Relaxed surfaces of W3Re2C4 (P63/mmc)

Miller indices refer to the conventional cell with roughly a = 2.9 Å, c = 26.8 Å. A slab's termination, or an adsorbate's site, needn't be the most stable one. Unless it was free, the lattice is the bulk crystal's, which may come from another functional.

A (10-10) slab (24 C, 12 Re and 18 W atoms), relaxed in r2SCAN:
54
Lattice="2.8862 0 0 0 26.9205 0 0 0 20.5722" pbc="T T F"
C 1.443 5.285 7.407
C 1.443 8.175 7.407
C 1.443 2.346 7.49
C 1.443 11.114 7.49
W 1.443 17.383 7.52
W 1.443 20.19 7.533
W 1.443 22.998 7.52
Re 1.443 14.588 7.625
Re 1.443 25.793 7.625
W 0 3.917 8.04
W 0 6.73 8.031
W 0 9.543 8.04
Re 0 1.12 8.166
Re 0 12.34 8.166
C 0 15.968 8.234
C 0 24.413 8.234
C 0 18.782 8.31
C 0 21.598 8.31
C 0 5.299 9.735
C 0 8.161 9.735
C 0 2.451 9.819
C 0 11.009 9.819
Re 0 14.585 9.915
Re 0 25.796 9.915
W 0 17.382 9.975
W 0 20.19 10.002
W 0 22.998 9.975
W 1.443 3.922 10.597
W 1.443 6.73 10.57
W 1.443 9.538 10.597
Re 1.443 1.125 10.658
Re 1.443 12.335 10.658
C 1.443 15.911 10.753
C 1.443 18.76 10.837
C 1.443 21.621 10.837
C 1.443 24.469 10.753
C 1.443 2.508 12.338
C 1.443 5.322 12.262
C 1.443 8.138 12.262
C 1.443 10.953 12.338
Re 1.443 14.58 12.406
Re 1.443 25.801 12.406
W 1.443 17.377 12.532
W 1.443 20.19 12.541
W 1.443 23.003 12.532
Re 0 1.127 12.948
Re 0 12.333 12.948
W 0 6.73 13.04
W 0 3.923 13.053
W 0 9.537 13.053
C 0 15.806 13.082
C 0 24.574 13.082
C 0 18.746 13.165
C 0 21.635 13.165

A (10-10) slab with H added as an adsorbate (48 C, 1 H, 24 Re and 36 W atoms), relaxed in r2SCAN with the first 54 atoms held:
109
Lattice="5.7724 0 0 0 26.9205 0 0 0 20.5722" pbc="T T F"
C 1.443 2.346 6.24
C 4.329 2.346 6.24
C 1.443 5.285 6.157
C 4.329 5.285 6.157
C 1.443 8.175 6.157
C 4.329 8.175 6.157
C 1.443 11.114 6.24
C 4.329 11.114 6.24
W 1.443 17.383 6.27
W 4.329 17.383 6.27
W 1.443 20.19 6.283
W 4.329 20.19 6.283
W 1.443 22.998 6.27
W 4.329 22.998 6.27
Re 1.443 14.588 6.375
Re 4.329 14.588 6.375
Re 1.443 25.793 6.375
Re 4.329 25.793 6.375
W 0 3.917 6.79
W 2.886 3.917 6.79
W 0 6.73 6.781
W 2.886 6.73 6.781
W 0 9.543 6.79
W 2.886 9.543 6.79
Re 0 1.12 6.916
Re 2.886 1.12 6.916
Re 0 12.34 6.916
Re 2.886 12.34 6.916
C 0 15.968 6.984
C 2.886 15.968 6.984
C 0 24.413 6.984
C 2.886 24.413 6.984
C 0 18.782 7.06
C 2.886 18.782 7.06
C 0 21.598 7.06
C 2.886 21.598 7.06
C 0 5.299 8.485
C 2.886 5.299 8.485
C 0 8.161 8.485
C 2.886 8.161 8.485
C 0 2.451 8.569
C 2.886 2.451 8.569
C 0 11.009 8.569
C 2.886 11.009 8.569
Re 0 14.585 8.665
Re 2.886 14.585 8.665
W 0 17.382 8.725
W 2.886 17.382 8.725
W 0 22.998 8.725
W 2.886 22.998 8.725
Re 0 25.796 8.665
Re 2.886 25.796 8.665
W 0 20.19 8.752
W 2.886 20.19 8.752
W 1.443 3.92 9.346
W 4.329 3.92 9.346
W 1.443 6.73 9.32
W 4.329 6.73 9.32
W 1.443 9.54 9.346
W 4.329 9.54 9.346
Re 1.443 1.122 9.409
Re 4.329 1.122 9.409
Re 1.443 12.338 9.408
Re 4.329 12.338 9.408
C 1.444 15.916 9.503
C 4.329 15.916 9.503
C 1.443 24.463 9.501
C 4.33 24.463 9.501
C 1.442 18.762 9.583
C 4.33 18.762 9.583
C 1.44 21.62 9.602
C 4.332 21.62 9.602
C 1.443 5.322 11.01
C 4.33 5.322 11.01
C 1.443 8.138 11.009
C 4.329 8.138 11.009
C 1.445 2.505 11.083
C 4.328 2.505 11.083
C 1.443 10.955 11.081
C 4.33 10.955 11.081
Re 1.44 25.818 11.142
Re 4.332 25.818 11.142
Re 1.443 14.576 11.15
Re 4.329 14.576 11.15
W 1.441 17.367 11.278
W 4.331 17.367 11.278
W 1.454 20.178 11.283
W 4.318 20.178 11.283
W 1.457 23.042 11.263
W 4.315 23.042 11.263
Re 0 1.125 11.708
Re 2.886 1.123 11.707
Re 0 12.334 11.703
Re 2.886 12.334 11.703
W 0 3.92 11.799
W 2.886 3.921 11.8
W 0 6.731 11.79
W 2.886 6.731 11.791
W 0 9.538 11.801
W 2.886 9.539 11.801
C 0 15.809 11.838
C 2.886 15.805 11.833
C 0 24.553 11.827
C 2.886 24.569 11.795
C 2.886 18.746 11.884
C 0 18.768 11.903
C 2.886 21.643 11.933
C 0 21.632 12.075
H 0 21.624 13.172

A (10-10) slab with H added as an adsorbate (48 C, 1 H, 24 Re and 36 W atoms), relaxed in r2SCAN with the first 54 atoms held:
109
Lattice="5.7724 0 0 0 26.9205 0 0 0 20.5722" pbc="T T F"
C 1.443 2.346 6.24
C 4.329 2.346 6.24
C 1.443 5.285 6.157
C 4.329 5.285 6.157
C 1.443 8.175 6.157
C 4.329 8.175 6.157
C 1.443 11.114 6.24
C 4.329 11.114 6.24
W 1.443 17.383 6.27
W 4.329 17.383 6.27
W 1.443 20.19 6.283
W 4.329 20.19 6.283
W 1.443 22.998 6.27
W 4.329 22.998 6.27
Re 1.443 14.588 6.375
Re 4.329 14.588 6.375
Re 1.443 25.793 6.375
Re 4.329 25.793 6.375
W 0 3.917 6.79
W 2.886 3.917 6.79
W 0 6.73 6.781
W 2.886 6.73 6.781
W 0 9.543 6.79
W 2.886 9.543 6.79
Re 0 1.12 6.916
Re 2.886 1.12 6.916
Re 0 12.34 6.916
Re 2.886 12.34 6.916
C 0 15.968 6.984
C 2.886 15.968 6.984
C 0 24.413 6.984
C 2.886 24.413 6.984
C 0 18.782 7.06
C 2.886 18.782 7.06
C 0 21.598 7.06
C 2.886 21.598 7.06
C 0 5.299 8.485
C 2.886 5.299 8.485
C 0 8.161 8.485
C 2.886 8.161 8.485
C 0 2.451 8.569
C 2.886 2.451 8.569
C 0 11.009 8.569
C 2.886 11.009 8.569
Re 0 14.585 8.665
Re 2.886 14.585 8.665
W 0 17.382 8.725
W 2.886 17.382 8.725
W 0 22.998 8.725
W 2.886 22.998 8.725
Re 0 25.796 8.665
Re 2.886 25.796 8.665
W 0 20.19 8.752
W 2.886 20.19 8.752
W 1.445 3.918 9.345
W 4.327 3.918 9.345
W 1.445 6.733 9.321
W 4.328 6.733 9.321
W 1.443 9.54 9.346
W 4.329 9.54 9.346
Re 1.444 1.122 9.413
Re 4.329 1.122 9.413
Re 1.442 12.337 9.41
Re 4.33 12.337 9.41
C 1.443 15.916 9.501
C 4.329 15.916 9.501
C 1.443 24.464 9.5
C 4.33 24.464 9.5
C 1.443 18.76 9.588
C 4.329 18.76 9.588
C 1.443 21.621 9.588
C 4.329 21.621 9.588
C 1.448 5.325 10.992
C 4.324 5.325 10.992
C 1.451 8.14 11.015
C 4.321 8.14 11.015
C 1.457 2.499 11.095
C 4.315 2.499 11.095
C 1.44 10.955 11.08
C 4.333 10.955 11.08
Re 1.444 14.577 11.149
Re 4.329 14.577 11.149
Re 1.441 25.806 11.145
Re 4.332 25.806 11.145
W 1.443 17.375 11.283
W 4.329 17.375 11.283
W 1.443 20.191 11.293
W 4.329 20.191 11.293
W 1.443 23.008 11.283
W 4.33 23.008 11.283
Re 0 1.136 11.711
Re 2.886 1.117 11.721
Re 0 12.339 11.711
Re 2.886 12.335 11.705
W 0 3.932 11.806
W 2.886 3.947 11.778
W 0 6.726 11.802
W 2.886 6.713 11.793
W 0 9.523 11.798
W 2.886 9.545 11.799
C 0 15.802 11.833
C 2.886 15.805 11.83
C 0 24.577 11.83
C 2.886 24.584 11.829
C 0 18.746 11.916
C 2.886 18.746 11.914
C 0 21.636 11.914
C 2.886 21.636 11.915
H 0 5.319 13.078

A (10-10) slab with Cl added as an adsorbate (48 C, 1 Cl, 24 Re and 36 W atoms), relaxed in r2SCAN with the first 54 atoms held:
109
Lattice="5.7724 0 0 0 26.9205 0 0 0 20.5722" pbc="T T F"
C 1.443 2.346 6.24
C 4.329 2.346 6.24
C 1.443 5.285 6.157
C 4.329 5.285 6.157
C 1.443 8.175 6.157
C 4.329 8.175 6.157
C 1.443 11.114 6.24
C 4.329 11.114 6.24
W 1.443 17.383 6.27
W 4.329 17.383 6.27
W 1.443 20.19 6.283
W 4.329 20.19 6.283
W 1.443 22.998 6.27
W 4.329 22.998 6.27
Re 1.443 14.588 6.375
Re 4.329 14.588 6.375
Re 1.443 25.793 6.375
Re 4.329 25.793 6.375
W 0 3.917 6.79
W 2.886 3.917 6.79
W 0 6.73 6.781
W 2.886 6.73 6.781
W 0 9.543 6.79
W 2.886 9.543 6.79
Re 0 1.12 6.916
Re 2.886 1.12 6.916
Re 0 12.34 6.916
Re 2.886 12.34 6.916
C 0 15.968 6.984
C 2.886 15.968 6.984
C 0 24.413 6.984
C 2.886 24.413 6.984
C 0 18.782 7.06
C 2.886 18.782 7.06
C 0 21.598 7.06
C 2.886 21.598 7.06
C 0 5.299 8.485
C 2.886 5.299 8.485
C 0 8.161 8.485
C 2.886 8.161 8.485
C 0 2.451 8.569
C 2.886 2.451 8.569
C 0 11.009 8.569
C 2.886 11.009 8.569
Re 0 14.585 8.665
Re 2.886 14.585 8.665
W 0 17.382 8.725
W 2.886 17.382 8.725
W 0 22.998 8.725
W 2.886 22.998 8.725
Re 0 25.796 8.665
Re 2.886 25.796 8.665
W 0 20.19 8.752
W 2.886 20.19 8.752
W 1.441 3.915 9.349
W 4.331 3.915 9.349
W 1.441 6.731 9.326
W 4.331 6.731 9.326
W 1.443 9.543 9.344
W 4.33 9.543 9.344
Re 1.445 1.115 9.404
Re 4.328 1.115 9.404
Re 1.443 12.338 9.408
Re 4.329 12.338 9.408
C 1.443 15.917 9.501
C 4.329 15.917 9.501
C 1.443 24.463 9.502
C 4.33 24.463 9.502
C 1.443 18.761 9.587
C 4.329 18.761 9.587
C 1.443 21.621 9.587
C 4.329 21.621 9.587
C 1.452 2.496 11.046
C 4.32 2.496 11.046
C 1.436 5.318 11.041
C 4.337 5.318 11.041
C 1.444 8.136 10.997
C 4.329 8.136 10.997
C 1.442 10.957 11.091
C 4.33 10.957 11.091
Re 1.444 14.581 11.15
Re 4.329 14.581 11.15
Re 1.442 25.81 11.146
Re 4.331 25.81 11.146
W 1.443 17.379 11.283
W 4.33 17.379 11.283
W 1.443 20.195 11.292
W 4.329 20.195 11.292
W 1.443 23.012 11.282
W 4.33 23.012 11.282
Re 0 1.134 11.717
Re 2.886 1.128 11.727
Re 0 12.346 11.701
Re 2.886 12.341 11.695
W 0 3.856 11.823
W 2.886 3.916 11.769
W 2.886 6.73 11.775
W 0 6.786 11.823
W 0 9.531 11.792
W 2.886 9.534 11.797
C 0 15.806 11.832
C 2.886 15.808 11.83
C 0 24.581 11.828
C 2.886 24.586 11.827
C 0 18.749 11.916
C 2.886 18.748 11.915
C 0 21.639 11.913
C 2.886 21.639 11.914
Cl 0 5.29 13.808

A (10-10) slab with Cl added as an adsorbate (48 C, 1 Cl, 24 Re and 36 W atoms), relaxed in r2SCAN with the first 54 atoms held:
109
Lattice="5.7724 0 0 0 26.9205 0 0 0 20.5722" pbc="T T F"
C 1.443 2.346 6.24
C 4.329 2.346 6.24
C 1.443 5.285 6.157
C 4.329 5.285 6.157
C 1.443 8.175 6.157
C 4.329 8.175 6.157
C 1.443 11.114 6.24
C 4.329 11.114 6.24
W 1.443 17.383 6.27
W 4.329 17.383 6.27
W 1.443 20.19 6.283
W 4.329 20.19 6.283
W 1.443 22.998 6.27
W 4.329 22.998 6.27
Re 1.443 14.588 6.375
Re 4.329 14.588 6.375
Re 1.443 25.793 6.375
Re 4.329 25.793 6.375
W 0 3.917 6.79
W 2.886 3.917 6.79
W 0 6.73 6.781
W 2.886 6.73 6.781
W 0 9.543 6.79
W 2.886 9.543 6.79
Re 0 1.12 6.916
Re 2.886 1.12 6.916
Re 0 12.34 6.916
Re 2.886 12.34 6.916
C 0 15.968 6.984
C 2.886 15.968 6.984
C 0 24.413 6.984
C 2.886 24.413 6.984
C 0 18.782 7.06
C 2.886 18.782 7.06
C 0 21.598 7.06
C 2.886 21.598 7.06
C 0 5.299 8.485
C 2.886 5.299 8.485
C 0 8.161 8.485
C 2.886 8.161 8.485
C 0 2.451 8.569
C 2.886 2.451 8.569
C 0 11.009 8.569
C 2.886 11.009 8.569
Re 0 14.585 8.665
Re 2.886 14.585 8.665
W 0 17.382 8.725
W 2.886 17.382 8.725
W 0 22.998 8.725
W 2.886 22.998 8.725
Re 0 25.796 8.665
Re 2.886 25.796 8.665
W 0 20.19 8.752
W 2.886 20.19 8.752
W 1.443 6.732 9.317
W 4.329 6.732 9.317
W 1.443 9.54 9.346
W 4.33 9.54 9.346
Re 1.442 1.117 9.414
Re 4.33 1.117 9.414
W 1.445 3.921 9.351
W 4.328 3.921 9.351
Re 1.443 12.338 9.406
Re 4.329 12.338 9.406
C 1.443 15.915 9.503
C 4.329 15.915 9.503
C 1.442 24.46 9.499
C 4.331 24.46 9.499
C 1.443 18.759 9.587
C 4.329 18.759 9.587
C 1.443 21.619 9.587
C 4.329 21.619 9.587
C 1.44 5.325 11.002
C 4.332 5.325 11.002
C 1.443 8.142 11.012
C 4.329 8.142 11.012
C 1.456 2.499 11.085
C 4.316 2.498 11.085
C 1.441 10.956 11.077
C 4.332 10.956 11.077
Re 1.442 25.806 11.143
Re 4.331 25.806 11.143
Re 1.443 14.582 11.153
Re 4.33 14.582 11.153
W 1.443 17.38 11.284
W 4.33 17.38 11.284
W 1.443 20.196 11.292
W 4.33 20.196 11.292
W 1.441 23.012 11.281
W 4.331 23.012 11.281
Re 0 1.121 11.686
Re 2.886 1.077 11.748
Re 0 12.333 11.699
Re 2.886 12.333 11.7
W 0 3.912 11.77
W 2.886 3.981 11.84
W 0 6.727 11.794
W 2.886 6.73 11.782
W 0 9.544 11.799
W 2.886 9.548 11.803
C 0 15.807 11.835
C 2.886 15.806 11.832
C 0 24.57 11.838
C 2.886 24.58 11.823
C 0 18.748 11.915
C 2.886 18.747 11.917
C 0 21.634 11.914
C 2.886 21.64 11.915
Cl 2.886 2.479 13.786

A (10-10) slab (48 C, 24 Re and 36 W atoms), relaxed in HSE06+D4 with the first 54 atoms held:
108
Lattice="5.7724 0 0 0 26.9205 0 0 0 20.5722" pbc="T T F"
C 1.443 2.346 6.24
C 4.329 2.346 6.24
C 1.443 5.285 6.157
C 4.329 5.285 6.157
C 1.443 8.175 6.157
C 4.329 8.175 6.157
C 1.443 11.114 6.24
C 4.329 11.114 6.24
W 1.443 17.383 6.27
W 4.329 17.383 6.27
W 1.443 20.19 6.283
W 4.329 20.19 6.283
W 1.443 22.998 6.27
W 4.329 22.998 6.27
Re 1.443 14.588 6.375
Re 4.329 14.588 6.375
Re 1.443 25.793 6.375
Re 4.329 25.793 6.375
W 0 3.917 6.79
W 2.886 3.917 6.79
W 0 6.73 6.781
W 2.886 6.73 6.781
W 0 9.543 6.79
W 2.886 9.543 6.79
Re 0 1.12 6.916
Re 2.886 1.12 6.916
Re 0 12.34 6.916
Re 2.886 12.34 6.916
C 0 15.968 6.984
C 2.886 15.968 6.984
C 0 24.413 6.984
C 2.886 24.413 6.984
C 0 18.782 7.06
C 2.886 18.782 7.06
C 0 21.598 7.06
C 2.886 21.598 7.06
C 0 5.299 8.485
C 2.886 5.299 8.485
C 0 8.161 8.485
C 2.886 8.161 8.485
C 0 2.451 8.569
C 2.886 2.451 8.569
C 0 11.009 8.569
C 2.886 11.009 8.569
Re 0 14.585 8.665
Re 2.886 14.585 8.665
W 0 17.382 8.725
W 2.886 17.382 8.725
W 0 22.998 8.725
W 2.886 22.998 8.725
Re 0 25.796 8.665
Re 2.886 25.796 8.665
W 0 20.19 8.752
W 2.886 20.19 8.752
W 1.443 3.927 9.323
W 4.329 3.927 9.323
W 1.443 6.73 9.293
W 4.329 6.73 9.293
W 1.443 9.533 9.323
W 4.329 9.533 9.323
Re 1.443 1.138 9.377
Re 4.329 1.138 9.377
Re 1.443 12.323 9.377
Re 4.329 12.323 9.377
C 1.443 15.903 9.486
C 4.329 15.903 9.486
C 1.443 24.478 9.486
C 4.329 24.478 9.486
C 1.443 18.759 9.566
C 4.329 18.759 9.566
C 1.443 21.622 9.566
C 4.329 21.622 9.566
C 1.443 5.327 10.964
C 4.329 5.327 10.964
C 1.443 8.134 10.964
C 4.329 8.134 10.964
C 1.443 2.517 11.057
C 4.329 2.517 11.057
C 1.443 10.943 11.057
C 4.329 10.943 11.057
Re 1.443 14.603 11.135
Re 4.329 14.603 11.135
Re 1.443 25.777 11.135
Re 4.329 25.777 11.135
W 1.443 17.391 11.242
W 4.329 17.391 11.242
W 1.443 22.99 11.242
W 4.329 22.99 11.242
W 1.443 20.19 11.253
W 4.329 20.19 11.253
Re 0 1.141 11.612
Re 2.886 1.141 11.612
Re 0 12.319 11.612
Re 2.886 12.319 11.612
W 0 6.73 11.735
W 2.886 6.73 11.735
W 0 3.922 11.753
W 2.886 3.922 11.753
W 0 9.538 11.753
W 2.886 9.538 11.753
C 0 15.813 11.783
C 2.886 15.813 11.783
C 0 24.568 11.783
C 2.886 24.568 11.783
C 0 18.749 11.864
C 2.886 18.749 11.864
C 0 21.632 11.864
C 2.886 21.632 11.864

A (10-10) slab with H added as an adsorbate (48 C, 1 H, 24 Re and 36 W atoms), relaxed in HSE06+D4 with the first 54 atoms held:
109
Lattice="5.7724 0 0 0 26.9205 0 0 0 20.5722" pbc="T T F"
C 1.443 2.346 6.24
C 4.329 2.346 6.24
C 1.443 5.285 6.157
C 4.329 5.285 6.157
C 1.443 8.175 6.157
C 4.329 8.175 6.157
C 1.443 11.114 6.24
C 4.329 11.114 6.24
W 1.443 17.383 6.27
W 4.329 17.383 6.27
W 1.443 20.19 6.283
W 4.329 20.19 6.283
W 1.443 22.998 6.27
W 4.329 22.998 6.27
Re 1.443 14.588 6.375
Re 4.329 14.588 6.375
Re 1.443 25.793 6.375
Re 4.329 25.793 6.375
W 0 3.917 6.79
W 2.886 3.917 6.79
W 0 6.73 6.781
W 2.886 6.73 6.781
W 0 9.543 6.79
W 2.886 9.543 6.79
Re 0 1.12 6.916
Re 2.886 1.12 6.916
Re 0 12.34 6.916
Re 2.886 12.34 6.916
C 0 15.968 6.984
C 2.886 15.968 6.984
C 0 24.413 6.984
C 2.886 24.413 6.984
C 0 18.782 7.06
C 2.886 18.782 7.06
C 0 21.598 7.06
C 2.886 21.598 7.06
C 0 5.299 8.485
C 2.886 5.299 8.485
C 0 8.161 8.485
C 2.886 8.161 8.485
C 0 2.451 8.569
C 2.886 2.451 8.569
C 0 11.009 8.569
C 2.886 11.009 8.569
Re 0 14.585 8.665
Re 2.886 14.585 8.665
W 0 17.382 8.725
W 2.886 17.382 8.725
W 0 22.998 8.725
W 2.886 22.998 8.725
Re 0 25.796 8.665
Re 2.886 25.796 8.665
W 0 20.19 8.752
W 2.886 20.19 8.752
W 1.443 3.926 9.323
W 4.329 3.926 9.323
W 1.443 6.73 9.293
W 4.329 6.73 9.293
W 1.443 9.534 9.323
W 4.329 9.534 9.323
Re 1.444 1.137 9.378
Re 4.329 1.137 9.378
Re 1.443 12.323 9.378
Re 4.329 12.323 9.378
C 1.443 15.905 9.486
C 4.329 15.905 9.486
C 1.443 24.474 9.482
C 4.33 24.474 9.482
C 1.443 18.761 9.562
C 4.33 18.761 9.562
C 1.441 21.62 9.582
C 4.332 21.62 9.582
C 1.443 5.326 10.964
C 4.329 5.326 10.964
C 1.443 8.134 10.962
C 4.329 8.134 10.962
C 1.445 2.517 11.063
C 4.327 2.517 11.063
C 1.443 10.944 11.061
C 4.329 10.944 11.061
Re 1.443 14.598 11.131
Re 4.329 14.598 11.131
Re 1.44 25.791 11.123
Re 4.332 25.791 11.123
W 1.442 17.381 11.239
W 4.331 17.381 11.239
W 1.454 20.177 11.242
W 4.319 20.177 11.242
W 1.459 23.026 11.223
W 4.313 23.026 11.223
Re 0 1.14 11.616
Re 2.886 1.135 11.614
Re 0 12.321 11.614
Re 2.886 12.321 11.614
W 0 6.731 11.733
W 2.886 6.732 11.734
C 2.886 24.567 11.738
W 0 3.92 11.752
W 2.886 3.922 11.754
W 0 9.536 11.753
W 2.886 9.536 11.753
C 0 15.817 11.791
C 2.886 15.81 11.783
C 2.886 18.746 11.832
C 0 18.774 11.843
C 0 24.544 11.778
C 2.886 21.648 11.889
C 0 21.626 12.02
H 0 21.62 13.116

A (10-10) slab with Cl added as an adsorbate (48 C, 1 Cl, 24 Re and 36 W atoms), relaxed in HSE06+D4 with the first 54 atoms held:
109
Lattice="5.7724 0 0 0 26.9205 0 0 0 20.5722" pbc="T T F"
C 1.443 2.346 6.24
C 4.329 2.346 6.24
C 1.443 5.285 6.157
C 4.329 5.285 6.157
C 1.443 8.175 6.157
C 4.329 8.175 6.157
C 1.443 11.114 6.24
C 4.329 11.114 6.24
W 1.443 17.383 6.27
W 4.329 17.383 6.27
W 1.443 20.19 6.283
W 4.329 20.19 6.283
W 1.443 22.998 6.27
W 4.329 22.998 6.27
Re 1.443 14.588 6.375
Re 4.329 14.588 6.375
Re 1.443 25.793 6.375
Re 4.329 25.793 6.375
W 0 3.917 6.79
W 2.886 3.917 6.79
W 0 6.73 6.781
W 2.886 6.73 6.781
W 0 9.543 6.79
W 2.886 9.543 6.79
Re 0 1.12 6.916
Re 2.886 1.12 6.916
Re 0 12.34 6.916
Re 2.886 12.34 6.916
C 0 15.968 6.984
C 2.886 15.968 6.984
C 0 24.413 6.984
C 2.886 24.413 6.984
C 0 18.782 7.06
C 2.886 18.782 7.06
C 0 21.598 7.06
C 2.886 21.598 7.06
C 0 5.299 8.485
C 2.886 5.299 8.485
C 0 8.161 8.485
C 2.886 8.161 8.485
C 0 2.451 8.569
C 2.886 2.451 8.569
C 0 11.009 8.569
C 2.886 11.009 8.569
Re 0 14.585 8.665
Re 2.886 14.585 8.665
W 0 17.382 8.725
W 2.886 17.382 8.725
W 0 22.998 8.725
W 2.886 22.998 8.725
Re 0 25.796 8.665
Re 2.886 25.796 8.665
W 0 20.19 8.752
W 2.886 20.19 8.752
W 1.441 3.92 9.325
W 4.331 3.92 9.325
W 1.441 6.731 9.299
W 4.332 6.731 9.299
W 1.443 9.537 9.319
W 4.329 9.537 9.319
Re 1.446 1.132 9.375
Re 4.326 1.132 9.375
Re 1.443 12.322 9.379
Re 4.329 12.322 9.379
C 1.443 15.905 9.483
C 4.329 15.905 9.483
C 1.443 24.476 9.486
C 4.33 24.476 9.486
C 1.443 18.759 9.566
C 4.329 18.759 9.566
C 1.443 21.622 9.566
C 4.329 21.622 9.566
C 1.443 8.134 10.943
C 4.329 8.134 10.943
C 1.454 2.513 11.027
C 4.319 2.513 11.027
C 1.438 5.322 10.995
C 4.334 5.322 10.995
C 1.444 10.95 11.065
C 4.329 10.95 11.065
Re 1.444 14.603 11.131
Re 4.328 14.603 11.131
Re 1.44 25.779 11.135
Re 4.332 25.779 11.135
W 1.443 17.391 11.244
W 4.33 17.391 11.244
W 1.443 22.993 11.242
W 4.33 22.993 11.242
W 1.443 20.192 11.254
W 4.329 20.192 11.254
Re 0 1.149 11.618
Re 2.886 1.131 11.619
Re 0 12.33 11.617
Re 2.886 12.326 11.614
W 2.886 3.93 11.725
W 2.886 6.735 11.73
W 0 9.523 11.743
W 2.886 9.522 11.747
W 0 3.864 11.765
W 0 6.791 11.768
C 0 15.812 11.784
C 2.886 15.814 11.781
C 0 24.568 11.785
C 2.886 24.575 11.782
C 0 18.75 11.866
C 2.886 18.749 11.865
C 0 21.633 11.863
C 2.886 21.633 11.864
Cl 0 5.302 13.725
